Relaxed structures from a DFT study of Ni at the Σ9 (221)[1-10] symmetric tilt grain boundary in fcc Cu

They can include metastable forms and reference structures, such as a clean host or a free molecule. Learned potentials proposed many of the starting structures, and made any amorphous part.

A periodic cell (Cu159Ni), relaxed in r2SCAN with the first 24 atoms held:
160
Lattice="5.0567 7.5851 0 -5.0567 7.5851 0 0 0 24.3459" pbc="T T T"
Cu 0 0.867 0.545
Cu -2.528 8.452 0.545
Cu 0 8.452 0.545
Cu 2.528 8.452 0.545
Cu -1.264 2.915 1.049
Cu 1.264 2.915 1.049
Cu -1.264 10.5 1.049
Cu 1.264 10.5 1.049
Cu -2.529 5.087 1.557
Cu 0 5.087 1.557
Cu 2.529 5.087 1.557
Cu 0 12.672 1.557
Cu -3.793 8.88 22.789
Cu -1.264 8.88 22.789
Cu 1.264 8.88 22.789
Cu 3.793 8.88 22.789
Cu -2.529 6.708 23.297
Cu 0 6.707 23.297
Cu 2.529 6.708 23.297
Cu 0 14.293 23.297
Cu -1.264 4.66 23.801
Cu 1.264 4.66 23.801
Cu -1.264 12.245 23.801
Cu 1.264 12.245 23.801
Cu -3.789 7.14 2.218
Cu -1.261 7.14 2.219
Cu 1.268 7.14 2.219
Cu 3.796 7.14 2.217
Cu 0.007 1.672 2.86
Cu -2.522 9.257 2.86
Cu 0.007 9.257 2.861
Cu 2.536 9.257 2.86
Cu -1.257 3.806 3.387
Cu 1.272 3.806 3.386
Cu -1.257 11.392 3.386
Cu 1.272 11.391 3.386
Cu -2.52 5.896 3.99
Cu 0.009 5.896 3.991
Cu 2.537 5.896 3.99
Cu 0.009 13.481 3.99
Cu -3.78 7.987 4.62
Cu -1.252 7.988 4.622
Cu 1.276 7.987 4.62
Cu 3.805 7.987 4.619
Cu 0.014 2.53 5.192
Cu -2.514 10.116 5.193
Cu 0.013 10.116 5.193
Cu 2.542 10.115 5.192
Cu -1.249 4.636 5.775
Cu 1.281 4.635 5.777
Cu -1.249 12.222 5.776
Cu 1.278 12.22 5.777
Cu -2.51 6.723 6.4
Cu 0.018 6.724 6.4
Cu 2.546 6.724 6.399
Cu 0.019 14.309 6.399
Cu -3.774 8.831 6.978
Cu -1.246 8.835 6.985
Cu 1.283 8.831 6.979
Cu 3.811 8.831 6.98
Cu 0.022 3.372 7.554
Cu -2.501 10.951 7.559
Cu 0.014 10.952 7.559
Cu 2.547 10.957 7.554
Cu -1.24 5.462 8.186
Cu 1.288 5.464 8.186
Cu 1.289 13.049 8.186
Cu -1.24 13.05 8.182
Cu -5.03 7.555 8.785
Cu -2.496 7.564 8.782
Cu 0.016 7.564 8.783
Cu 2.551 7.555 8.785
Cu -1.238 2.103 9.312
Cu 1.303 2.103 9.31
Ni -1.238 9.693 9.31
Cu 1.279 9.688 9.31
Cu 2.564 4.209 9.948
Cu 0.024 11.794 9.948
Cu -2.501 4.216 9.958
Cu 0.032 4.216 9.958
Cu -3.763 6.271 10.612
Cu -1.234 6.268 10.615
Cu 1.295 6.271 10.613
Cu 3.823 6.271 10.612
Cu 0.038 0.861 11.118
Cu -2.484 8.447 11.1
Cu 0.027 8.447 11.1
Cu 2.561 8.446 11.119
Cu -1.229 2.904 11.628
Cu 1.301 2.903 11.628
Cu -1.229 10.488 11.617
Cu 1.297 10.488 11.629
Cu -2.508 6.715 12.711
Cu 0.026 6.715 12.711
Cu 2.552 6.707 12.714
Cu 0.023 14.292 12.713
Cu -1.241 4.666 13.209
Cu 1.286 4.66 13.214
Cu -1.241 12.242 13.212
Cu 1.288 12.246 13.214
Cu 0.028 2.495 13.731
Cu -2.499 10.079 13.731
Cu 0.025 10.08 13.732
Cu 2.555 10.08 13.732
Cu -3.77 8.024 14.385
Cu -1.241 8.021 14.389
Cu 1.288 8.024 14.385
Cu 3.816 8.023 14.386
Cu -2.508 5.905 15.027
Cu 0.021 5.905 15.026
Cu 2.549 5.904 15.028
Cu 0.02 13.489 15.028
Cu -1.244 3.772 15.553
Cu 1.284 3.772 15.556
Cu -1.244 11.356 15.556
Cu 1.285 11.357 15.556
Cu 0.019 1.679 16.16
Cu -2.51 9.264 16.16
Cu 0.02 9.264 16.16
Cu 2.548 9.264 16.16
Cu -3.777 7.172 16.79
Cu -1.248 7.171 16.791
Cu 1.28 7.172 16.79
Cu 3.808 7.172 16.791
Cu -2.513 5.046 17.361
Cu 0.015 5.046 17.361
Cu 2.543 5.045 17.361
Cu 0.015 12.631 17.362
Cu -1.25 2.938 17.944
Cu 1.278 2.938 17.945
Cu -1.25 10.521 17.945
Cu 1.278 10.523 17.945
Cu 0.011 0.85 18.57
Cu -2.517 8.435 18.57
Cu 0.011 8.435 18.57
Cu 2.539 8.435 18.57
Cu -3.782 6.327 19.152
Cu -1.253 6.327 19.153
Cu 1.275 6.327 19.152
Cu 3.803 6.327 19.153
Cu -2.519 4.2 19.723
Cu 0.01 4.2 19.723
Cu 2.538 4.2 19.723
Cu 0.009 11.785 19.723
Cu -1.258 2.108 20.355
Cu 1.271 2.108 20.355
Cu -1.258 9.693 20.356
Cu 1.27 9.693 20.355
Cu 0.006 0.017 20.96
Cu -2.523 7.602 20.96
Cu 0.006 7.602 20.96
Cu 2.534 7.602 20.96
Cu -1.26 5.467 21.485
Cu 1.269 5.466 21.485
Cu -1.259 13.052 21.485
Cu 1.269 13.051 21.485
Cu 0.002 3.349 22.128
Cu -2.526 10.934 22.128
Cu 0.002 10.934 22.128
Cu 2.531 10.934 22.128

A periodic cell (Cu159Ni), relaxed in r2SCAN with the first 24 atoms held:
160
Lattice="5.0567 7.5851 0 -5.0567 7.5851 0 0 0 24.3459" pbc="T T T"
Cu 0 0.867 0.545
Cu -2.528 8.452 0.545
Cu 0 8.452 0.545
Cu 2.528 8.452 0.545
Cu -1.264 2.915 1.049
Cu 1.264 2.915 1.049
Cu -1.264 10.5 1.049
Cu 1.264 10.5 1.049
Cu -2.529 5.087 1.557
Cu 0 5.087 1.557
Cu 2.529 5.087 1.557
Cu 0 12.672 1.557
Cu -3.793 8.88 22.789
Cu -1.264 8.88 22.789
Cu 1.264 8.88 22.789
Cu 3.793 8.88 22.789
Cu -2.529 6.708 23.297
Cu 0 6.707 23.297
Cu 2.529 6.708 23.297
Cu 0 14.293 23.297
Cu -1.264 4.66 23.801
Cu 1.264 4.66 23.801
Cu -1.264 12.245 23.801
Cu 1.264 12.245 23.801
Cu -3.789 7.142 2.218
Cu -1.26 7.142 2.218
Cu 1.268 7.141 2.219
Cu 3.796 7.141 2.22
Cu 0.007 1.674 2.861
Cu -2.521 9.259 2.861
Cu 0.007 9.259 2.861
Cu 2.535 9.259 2.861
Cu -1.256 3.808 3.386
Cu 1.271 3.809 3.387
Cu -1.257 11.394 3.388
Cu 1.271 11.393 3.386
Cu -2.519 5.9 3.989
Cu 0.009 5.9 3.991
Cu 2.537 5.901 3.994
Cu 0.009 13.485 3.991
Cu -3.781 7.991 4.621
Cu -1.252 7.991 4.621
Cu 1.277 7.991 4.623
Cu 3.804 7.991 4.624
Cu 0.013 2.533 5.196
Cu -2.515 10.12 5.194
Cu 0.015 10.118 5.196
Cu 2.542 10.12 5.194
Cu -1.249 4.641 5.774
Cu 1.28 4.643 5.777
Cu -1.25 12.228 5.777
Cu 1.279 12.226 5.774
Cu -2.51 6.729 6.399
Cu 0.018 6.729 6.399
Cu 2.546 6.733 6.412
Cu 0.018 14.314 6.4
Cu -3.776 8.836 6.981
Cu -1.245 8.836 6.981
Cu 1.289 8.832 6.988
Cu 3.805 8.832 6.988
Cu 0.021 3.381 7.556
Cu -2.508 10.966 7.556
Cu 0.02 10.966 7.555
Cu 2.549 10.965 7.554
Cu -1.239 5.471 8.183
Cu 1.293 5.479 8.188
Cu -1.247 13.064 8.188
Cu 1.286 13.056 8.183
Cu -5.043 7.563 8.784
Cu -2.504 7.562 8.785
Cu 0.036 7.563 8.783
Ni 2.553 7.564 8.781
Cu -1.243 2.099 9.311
Cu 1.289 2.109 9.314
Cu -1.237 9.694 9.313
Cu 1.296 9.684 9.311
Cu -2.5 4.225 9.954
Cu 0.029 4.226 9.956
Cu 2.557 4.227 9.959
Cu 0.029 11.811 9.956
Cu -3.764 6.282 10.609
Cu -1.233 6.282 10.609
Cu 1.3 6.295 10.596
Cu 3.817 6.295 10.596
Cu 0.037 0.865 11.126
Cu -2.494 8.45 11.123
Cu 2.563 8.446 11.105
Cu 0.032 8.45 11.125
Cu -1.231 2.908 11.624
Cu 1.298 2.912 11.627
Cu -1.231 10.496 11.627
Cu 1.299 10.492 11.624
Cu -2.506 6.7 12.711
Cu 0.024 6.697 12.709
Cu 2.551 6.704 12.706
Cu 0.021 14.282 12.709
Cu -1.242 4.654 13.218
Cu 1.288 4.657 13.22
Cu -1.243 12.242 13.22
Cu 1.287 12.239 13.218
Cu 0.026 2.486 13.729
Cu -2.502 10.072 13.731
Cu 0.027 10.071 13.729
Cu 2.555 10.07 13.727
Cu -3.771 8.015 14.383
Cu -1.241 8.015 14.383
Cu 1.287 8.015 14.382
Cu 3.815 8.015 14.382
Cu -2.509 5.899 15.028
Cu 0.019 5.899 15.029
Cu 2.548 5.901 15.027
Cu 0.02 13.485 15.029
Cu -1.244 3.765 15.555
Cu 1.283 3.765 15.557
Cu -1.244 11.35 15.556
Cu 1.284 11.35 15.555
Cu 0.018 1.672 16.158
Cu -2.51 9.258 16.158
Cu 0.019 9.258 16.158
Cu 2.547 9.258 16.157
Cu -3.777 7.167 16.79
Cu -1.249 7.167 16.79
Cu 1.28 7.168 16.79
Cu 3.808 7.168 16.79
Cu -2.514 5.041 17.361
Cu 0.014 5.041 17.362
Cu 2.543 5.041 17.36
Cu 0.015 12.627 17.362
Cu -1.25 2.933 17.944
Cu 1.278 2.933 17.944
Cu -1.25 10.518 17.944
Cu 1.278 10.518 17.943
Cu 0.011 0.846 18.57
Cu -2.517 8.431 18.57
Cu 0.011 8.431 18.57
Cu 2.539 8.432 18.569
Cu -3.782 6.324 19.153
Cu -1.254 6.324 19.153
Cu 1.275 6.324 19.153
Cu 3.803 6.324 19.152
Cu -2.519 4.196 19.723
Cu 0.009 4.197 19.723
Cu 2.538 4.197 19.722
Cu 0.009 11.782 19.723
Cu -1.258 2.105 20.354
Cu 1.27 2.105 20.355
Cu -1.258 9.69 20.355
Cu 1.27 9.691 20.355
Cu 0.005 0.015 20.96
Cu -2.523 7.6 20.96
Cu 0.006 7.6 20.96
Cu 2.534 7.601 20.96
Cu -1.26 5.465 21.485
Cu 1.269 5.465 21.485
Cu 1.269 13.05 21.485
Cu -1.259 13.05 21.485
Cu 0.002 3.348 22.127
Cu -2.526 10.933 22.127
Cu 0.002 10.933 22.127
Cu 2.53 10.933 22.128

A periodic cell (Cu159Ni), relaxed in r2SCAN with the first 24 atoms held:
160
Lattice="5.0567 7.5851 0 -5.0567 7.5851 0 0 0 24.3459" pbc="T T T"
Cu 0 0.867 0.545
Cu -2.528 8.452 0.545
Cu 0 8.452 0.545
Cu 2.528 8.452 0.545
Cu -1.264 2.915 1.049
Cu 1.264 2.915 1.049
Cu -1.264 10.5 1.049
Cu 1.264 10.5 1.049
Cu -2.529 5.087 1.557
Cu 0 5.087 1.557
Cu 2.529 5.087 1.557
Cu 0 12.672 1.557
Cu -3.793 8.88 22.789
Cu -1.264 8.88 22.789
Cu 1.264 8.88 22.789
Cu 3.793 8.88 22.789
Cu -2.529 6.708 23.297
Cu 0 6.707 23.297
Cu 2.529 6.708 23.297
Cu 0 14.293 23.297
Cu -1.264 4.66 23.801
Cu 1.264 4.66 23.801
Cu -1.264 12.245 23.801
Cu 1.264 12.245 23.801
Cu -3.789 7.141 2.219
Cu -1.261 7.141 2.219
Cu 1.268 7.141 2.219
Cu 3.796 7.14 2.219
Cu 0.007 1.673 2.86
Cu -2.521 9.258 2.862
Cu 0.006 9.258 2.862
Cu 2.535 9.259 2.86
Cu -1.257 3.808 3.385
Cu 1.272 3.808 3.387
Cu -1.257 11.393 3.387
Cu 1.271 11.393 3.387
Cu -2.52 5.898 3.991
Cu 0.009 5.899 3.99
Cu 2.537 5.898 3.991
Cu 0.009 13.483 3.991
Cu -3.781 7.99 4.622
Cu -1.252 7.989 4.624
Cu 1.276 7.99 4.622
Cu 3.805 7.99 4.621
Cu 0.014 2.533 5.192
Cu -2.515 10.118 5.195
Cu 0.013 10.118 5.196
Cu 2.542 10.119 5.192
Cu -1.249 4.639 5.774
Cu 1.279 4.64 5.777
Cu -1.25 12.225 5.778
Cu 1.278 12.225 5.777
Cu -2.512 6.725 6.402
Cu 0.018 6.726 6.402
Cu 2.546 6.727 6.401
Cu 0.017 14.312 6.402
Cu -3.776 8.833 6.984
Cu -1.246 8.834 6.984
Cu 1.284 8.833 6.984
Cu 3.811 8.837 6.979
Cu 0.021 3.378 7.555
Cu -2.507 10.964 7.559
Cu 0.02 10.964 7.559
Cu 2.548 10.963 7.555
Cu -1.241 5.466 8.186
Cu 1.29 5.466 8.188
Cu -1.241 13.054 8.191
Cu 1.286 13.051 8.19
Cu -2.507 7.557 8.788
Cu 0.027 7.558 8.787
Cu 2.561 7.555 8.79
Cu 0.016 15.14 8.79
Cu -1.238 2.113 9.312
Cu 1.292 2.111 9.314
Cu -1.238 9.694 9.315
Cu 1.288 9.697 9.314
Cu -2.503 4.227 9.963
Cu 0.032 4.227 9.963
Cu 2.567 4.238 9.974
Cu 0.018 11.822 9.975
Cu -3.776 6.282 10.614
Cu -1.235 6.279 10.613
Cu 1.307 6.282 10.611
Ni 3.822 6.291 10.601
Cu 0.03 0.857 11.112
Cu -2.495 8.445 11.123
Cu 0.037 8.445 11.122
Cu 2.57 8.442 11.111
Cu -1.23 2.904 11.629
Cu 1.297 2.903 11.63
Cu -1.23 10.484 11.63
Cu 1.3 10.487 11.63
Cu -2.509 6.7 12.712
Cu 0.025 6.699 12.712
Cu 2.56 6.7 12.7
Cu 0.012 14.286 12.701
Cu -1.242 4.656 13.216
Cu 1.289 4.657 13.216
Cu -1.242 12.243 13.203
Cu 1.283 12.243 13.215
Cu 0.027 2.492 13.735
Cu -2.502 10.072 13.733
Cu 0.026 10.073 13.733
Cu 2.554 10.078 13.735
Cu -3.773 8.014 14.382
Cu -1.242 8.015 14.382
Cu 1.289 8.015 14.381
Cu 3.814 8.019 14.381
Cu -2.509 5.9 15.028
Cu 0.02 5.9 15.028
Cu 2.549 5.902 15.024
Cu 0.019 13.487 15.024
Cu -1.244 3.768 15.559
Cu 1.285 3.768 15.557
Cu -1.245 11.354 15.552
Cu 1.282 11.354 15.556
Cu 0.019 1.675 16.158
Cu -2.51 9.258 16.158
Cu 0.018 9.259 16.158
Cu 2.547 9.26 16.158
Cu -3.777 7.168 16.79
Cu -1.249 7.168 16.789
Cu 1.279 7.168 16.79
Cu 3.808 7.169 16.788
Cu -2.514 5.043 17.362
Cu 0.015 5.043 17.362
Cu 2.543 5.043 17.36
Cu 0.014 12.628 17.36
Cu -1.25 2.934 17.945
Cu 1.278 2.934 17.943
Cu -1.251 10.52 17.942
Cu 1.277 10.519 17.943
Cu 0.011 0.847 18.569
Cu -2.517 8.432 18.569
Cu 0.011 8.432 18.569
Cu 2.539 8.432 18.569
Cu -3.782 6.325 19.153
Cu -1.254 6.325 19.153
Cu 1.275 6.325 19.153
Cu 3.803 6.325 19.152
Cu -2.519 4.198 19.723
Cu 0.01 4.198 19.723
Cu 2.537 4.198 19.722
Cu 0.009 11.783 19.722
Cu -1.258 2.106 20.355
Cu 1.271 2.106 20.354
Cu -1.258 9.692 20.354
Cu 1.27 9.691 20.354
Cu 0.006 0.015 20.959
Cu -2.523 7.601 20.96
Cu 0.006 7.601 20.96
Cu 2.534 7.601 20.96
Cu -1.26 5.465 21.485
Cu 1.269 5.466 21.485
Cu -1.26 13.051 21.485
Cu 1.269 13.051 21.485
Cu 0.002 3.348 22.127
Cu -2.526 10.933 22.127
Cu 0.002 10.934 22.127
Cu 2.53 10.933 22.127

A periodic cell (Cu159Ni), relaxed in r2SCAN with the first 24 atoms held:
160
Lattice="5.0567 7.5851 0 -5.0567 7.5851 0 0 0 24.3459" pbc="T T T"
Cu 0 0.867 0.545
Cu -2.528 8.452 0.545
Cu 0 8.452 0.545
Cu 2.528 8.452 0.545
Cu -1.264 2.915 1.049
Cu 1.264 2.915 1.049
Cu -1.264 10.5 1.049
Cu 1.264 10.5 1.049
Cu -2.529 5.087 1.557
Cu 0 5.087 1.557
Cu 2.529 5.087 1.557
Cu 0 12.672 1.557
Cu -3.793 8.88 22.789
Cu -1.264 8.88 22.789
Cu 1.264 8.88 22.789
Cu 3.793 8.88 22.789
Cu -2.529 6.708 23.297
Cu 0 6.707 23.297
Cu 2.529 6.708 23.297
Cu 0 14.293 23.297
Cu -1.264 4.66 23.801
Cu 1.264 4.66 23.801
Cu -1.264 12.245 23.801
Cu 1.264 12.245 23.801
Cu -3.789 7.141 2.219
Cu -1.261 7.141 2.219
Cu 1.268 7.141 2.218
Cu 3.796 7.141 2.217
Cu 0.007 1.673 2.861
Cu -2.522 9.259 2.862
Cu 0.007 9.258 2.861
Cu 2.536 9.258 2.86
Cu -1.257 3.808 3.386
Cu 1.272 3.807 3.387
Cu -1.257 11.392 3.387
Cu 1.272 11.393 3.386
Cu -2.52 5.899 3.99
Cu 0.009 5.899 3.989
Cu 2.537 5.898 3.99
Cu 0.009 13.484 3.99
Cu -3.78 7.99 4.622
Cu -1.253 7.99 4.622
Cu 1.276 7.989 4.621
Cu 3.805 7.989 4.621
Cu 0.014 2.532 5.194
Cu -2.515 10.119 5.2
Cu 0.014 10.117 5.194
Cu 2.542 10.117 5.192
Cu -1.249 4.64 5.774
Cu 1.279 4.639 5.775
Cu -1.25 12.224 5.776
Cu 1.278 12.225 5.773
Cu -2.511 6.726 6.402
Cu 0.019 6.725 6.402
Cu 2.546 6.727 6.401
Cu 0.017 14.31 6.402
Cu -3.774 8.834 6.984
Cu -1.245 8.834 6.984
Cu 1.283 8.833 6.982
Cu 3.812 8.833 6.982
Cu 0.02 3.377 7.553
Cu -2.508 10.968 7.568
Cu 0.02 10.962 7.553
Cu 2.549 10.962 7.552
Cu -1.239 5.467 8.184
Cu 1.293 5.466 8.189
Cu -1.246 13.051 8.189
Cu 1.286 13.052 8.184
Cu -5.034 7.557 8.792
Cu -2.504 7.558 8.79
Cu 0.026 7.557 8.791
Cu 2.553 7.558 8.789
Cu -1.238 2.108 9.312
Cu 1.293 2.111 9.314
Cu -1.243 9.696 9.314
Cu 1.288 9.693 9.312
Ni 2.556 4.214 9.935
Cu -2.5 4.226 9.953
Cu 0.039 4.225 9.951
Cu 0.018 11.809 9.951
Cu -3.765 6.278 10.615
Cu -1.232 6.279 10.615
Cu 1.304 6.257 10.618
Cu 3.813 6.256 10.619
Cu 0.034 0.869 11.125
Cu 2.562 8.447 11.12
Cu -2.494 8.454 11.129
Cu 0.034 8.453 11.125
Cu -1.23 2.915 11.623
Cu 1.306 2.931 11.615
Cu -1.239 10.516 11.614
Cu 1.297 10.5 11.623
Cu -2.505 6.704 12.714
Cu 0.023 6.708 12.713
Cu 2.551 6.708 12.716
Cu 0.023 14.293 12.714
Cu -1.241 4.659 13.22
Cu 1.288 4.662 13.218
Cu -1.242 12.248 13.216
Cu 1.287 12.245 13.22
Cu 0.029 2.488 13.722
Cu -2.502 10.075 13.721
Cu 0.024 10.074 13.722
Cu 2.555 10.075 13.727
Cu -3.769 8.021 14.385
Cu -1.242 8.021 14.385
Cu 1.287 8.02 14.387
Cu 3.815 8.02 14.387
Cu -2.509 5.903 15.031
Cu 0.02 5.903 15.029
Cu 2.548 5.902 15.031
Cu 0.02 13.488 15.028
Cu -1.244 3.766 15.555
Cu 1.284 3.767 15.553
Cu -1.245 11.352 15.552
Cu 1.283 11.352 15.555
Cu 0.018 1.676 16.159
Cu -2.51 9.263 16.157
Cu 0.019 9.261 16.159
Cu 2.547 9.262 16.16
Cu -3.778 7.171 16.791
Cu -1.249 7.171 16.791
Cu 1.28 7.17 16.792
Cu 3.808 7.17 16.792
Cu -2.514 5.043 17.361
Cu 0.015 5.043 17.361
Cu 2.543 5.042 17.361
Cu 0.014 12.628 17.361
Cu -1.25 2.935 17.945
Cu 1.278 2.935 17.943
Cu -1.25 10.52 17.943
Cu 1.278 10.52 17.944
Cu 0.011 0.848 18.571
Cu -2.517 8.433 18.569
Cu 0.011 8.434 18.571
Cu 2.54 8.434 18.57
Cu -3.782 6.325 19.152
Cu -1.254 6.325 19.152
Cu 1.275 6.325 19.153
Cu 3.803 6.325 19.153
Cu -2.519 4.198 19.723
Cu 0.01 4.198 19.723
Cu 2.538 4.198 19.722
Cu 0.009 11.783 19.723
Cu -1.258 2.107 20.356
Cu 1.271 2.107 20.355
Cu -1.258 9.692 20.355
Cu 1.271 9.692 20.355
Cu 0.006 0.015 20.96
Cu -2.523 7.601 20.96
Cu 0.006 7.601 20.96
Cu 2.534 7.601 20.96
Cu -1.26 5.466 21.485
Cu 1.269 5.466 21.485
Cu -1.259 13.051 21.485
Cu 1.269 13.051 21.485
Cu 0.002 3.348 22.128
Cu -2.526 10.934 22.128
Cu 0.002 10.933 22.127
Cu 2.53 10.934 22.128

A periodic cell (Cu159Ni), relaxed in r2SCAN with the first 24 atoms held:
160
Lattice="5.0567 7.5851 0 -5.0567 7.5851 0 0 0 24.3459" pbc="T T T"
Cu 0 0.867 0.545
Cu -2.528 8.452 0.545
Cu 0 8.452 0.545
Cu 2.528 8.452 0.545
Cu -1.264 2.915 1.049
Cu 1.264 2.915 1.049
Cu -1.264 10.5 1.049
Cu 1.264 10.5 1.049
Cu -2.529 5.087 1.557
Cu 0 5.087 1.557
Cu 2.529 5.087 1.557
Cu 0 12.672 1.557
Cu -3.793 8.88 22.789
Cu -1.264 8.88 22.789
Cu 1.264 8.88 22.789
Cu 3.793 8.88 22.789
Cu -2.529 6.708 23.297
Cu 0 6.707 23.297
Cu 2.529 6.708 23.297
Cu 0 14.293 23.297
Cu -1.264 4.66 23.801
Cu 1.264 4.66 23.801
Cu -1.264 12.245 23.801
Cu 1.264 12.245 23.801
Cu -3.789 7.14 2.219
Cu -1.261 7.14 2.219
Cu 1.267 7.141 2.219
Cu 3.796 7.141 2.219
Cu 0.007 1.673 2.861
Cu -2.522 9.257 2.861
Cu 0.006 9.257 2.861
Cu 2.535 9.258 2.861
Cu -1.258 3.807 3.387
Cu 1.271 3.807 3.386
Cu -1.257 11.392 3.386
Cu 1.271 11.392 3.387
Cu -2.52 5.897 3.991
Cu 0.008 5.897 3.991
Cu 2.537 5.897 3.99
Cu 0.008 13.482 3.991
Cu -3.781 7.987 4.622
Cu -1.252 7.987 4.623
Cu 1.276 7.988 4.622
Cu 3.804 7.988 4.622
Cu 0.013 2.531 5.193
Cu -2.516 10.116 5.193
Cu 0.013 10.116 5.193
Cu 2.541 10.116 5.194
Cu -1.25 4.638 5.777
Cu 1.278 4.637 5.776
Cu -1.25 12.222 5.776
Cu 1.278 12.223 5.777
Cu -2.512 6.724 6.406
Cu 0.017 6.723 6.403
Cu 2.546 6.724 6.401
Cu 0.017 14.308 6.403
Cu -3.775 8.833 6.981
Cu -1.247 8.833 6.981
Cu 1.281 8.832 6.982
Cu 3.811 8.832 6.982
Cu 0.02 3.374 7.558
Cu -2.509 10.96 7.556
Cu 0.019 10.959 7.558
Cu 2.548 10.96 7.556
Cu -1.242 5.463 8.191
Cu 1.287 5.463 8.19
Cu -1.242 13.047 8.19
Cu 1.287 13.048 8.191
Cu -5.034 7.555 8.785
Cu -2.505 7.561 8.794
Cu 0.023 7.556 8.786
Cu 2.552 7.556 8.787
Cu -1.239 2.105 9.314
Cu 1.293 2.102 9.316
Cu -1.244 9.687 9.316
Cu 1.288 9.69 9.314
Cu -2.501 4.22 9.966
Cu 0.029 4.22 9.969
Cu 2.556 4.219 9.967
Cu 0.026 11.805 9.969
Cu -3.759 6.285 10.615
Cu -1.241 6.285 10.616
Cu 1.291 6.278 10.616
Cu 3.823 6.278 10.616
Cu 0.046 0.859 11.115
Ni -2.497 8.446 11.093
Cu 0.019 8.445 11.116
Cu 2.561 8.447 11.119
Cu -1.228 2.9 11.633
Cu 1.305 2.882 11.632
Cu -1.24 10.467 11.632
Cu 1.294 10.486 11.634
Cu -2.506 6.739 12.708
Cu 0.023 6.713 12.714
Cu 2.551 6.707 12.716
Cu 0.022 14.298 12.715
Cu -1.246 4.669 13.207
Cu 1.283 4.658 13.203
Cu -1.238 12.243 13.204
Cu 1.292 12.254 13.208
Cu 0.025 2.497 13.735
Cu -2.502 10.074 13.732
Cu 0.027 10.082 13.735
Cu 2.555 10.082 13.735
Cu -3.772 8.026 14.387
Cu -1.24 8.026 14.387
Cu 1.288 8.024 14.388
Cu 3.813 8.024 14.388
Cu -2.508 5.907 15.021
Cu 0.021 5.904 15.025
Cu 2.548 5.9 15.024
Cu 0.019 13.489 15.026
Cu -1.244 3.775 15.554
Cu 1.285 3.772 15.553
Cu -1.246 11.357 15.553
Cu 1.283 11.36 15.555
Cu 0.018 1.681 16.161
Cu -2.51 9.265 16.161
Cu 0.019 9.266 16.161
Cu 2.547 9.267 16.162
Cu -3.777 7.172 16.788
Cu -1.249 7.172 16.788
Cu 1.28 7.172 16.789
Cu 3.807 7.172 16.789
Cu -2.514 5.047 17.359
Cu 0.015 5.046 17.36
Cu 2.543 5.046 17.361
Cu 0.014 12.631 17.361
Cu -1.25 2.939 17.945
Cu 1.278 2.938 17.945
Cu -1.251 10.523 17.945
Cu 1.278 10.524 17.945
Cu 0.011 0.85 18.569
Cu -2.518 8.435 18.57
Cu 0.011 8.435 18.569
Cu 2.539 8.435 18.57
Cu -3.782 6.327 19.152
Cu -1.254 6.327 19.152
Cu 1.275 6.328 19.152
Cu 3.803 6.328 19.152
Cu -2.519 4.201 19.722
Cu 0.01 4.2 19.723
Cu 2.538 4.2 19.723
Cu 0.009 11.785 19.723
Cu -1.258 2.108 20.355
Cu 1.271 2.108 20.355
Cu -1.258 9.693 20.355
Cu 1.27 9.693 20.355
Cu 0.006 0.017 20.959
Cu -2.523 7.602 20.96
Cu 0.005 7.602 20.96
Cu 2.534 7.602 20.96
Cu -1.26 5.467 21.485
Cu 1.269 5.467 21.485
Cu -1.26 13.052 21.485
Cu 1.269 13.052 21.485
Cu 0.002 3.349 22.127
Cu -2.526 10.934 22.127
Cu 0.002 10.934 22.127
Cu 2.53 10.934 22.127
